Relaxed structures: F-43m GaSb(110) on Pbcn CaB2O4(001)

2 cells of GaSb(110) on 1 of CaB2O4(001), with [1-10] along [010]; the film is strained by −1.0% and −4.9% in the plane and +2.4% along its normal. The learned potential PET-MAD placed the film on the substrate, for up to three pairs of terminations. DFT then relaxed up to 6 Å on each side of the interface, with the rest of the substrate held and the rest of the film rigid, and the same atoms of each slab alone.

The strained slab of F-43m GaSb(110) alone (22 Ga and 22 Sb atoms), relaxed in r2SCAN+rVV10:
44
Lattice="4.2764 0 0 0 11.6217 0 0 0 35.84" pbc="T T F"
Sb 3.351 4.769 6.537
Sb 3.35 10.58 6.536
Ga 1.212 0.23 7.33
Ga 1.213 6.041 7.33
Ga 3.351 3.637 8.958
Ga 3.352 9.448 8.958
Sb 1.213 2.12 9.12
Sb 1.214 7.931 9.119
Sb 3.352 4.995 11.249
Sb 3.352 10.805 11.249
Ga 1.214 0.678 11.319
Ga 1.214 6.489 11.319
Sb 1.215 2.118 13.499
Ga 3.353 3.603 13.499
Sb 1.215 7.928 13.499
Ga 3.353 9.414 13.499
Ga 1.215 0.698 15.71
Sb 3.353 5.023 15.71
Ga 1.215 6.508 15.71
Sb 3.353 10.834 15.71
Sb 1.215 2.118 17.921
Ga 3.353 3.603 17.922
Sb 1.215 7.928 17.921
Ga 3.353 9.414 17.922
Ga 1.215 0.698 20.133
Sb 3.353 5.023 20.132
Ga 1.215 6.508 20.133
Sb 3.353 10.834 20.132
Sb 1.215 2.118 22.343
Ga 3.353 3.603 22.344
Sb 1.215 7.928 22.343
Ga 3.353 9.414 22.344
Ga 1.216 0.68 24.526
Ga 1.216 6.491 24.526
Sb 3.353 4.998 24.579
Sb 3.353 10.809 24.579
Sb 1.212 2.124 26.71
Sb 1.212 7.935 26.71
Ga 3.352 3.636 26.877
Ga 3.352 9.447 26.877
Ga 1.209 0.231 28.492
Ga 1.209 6.042 28.492
Sb 3.348 4.777 29.287
Sb 3.348 10.588 29.287
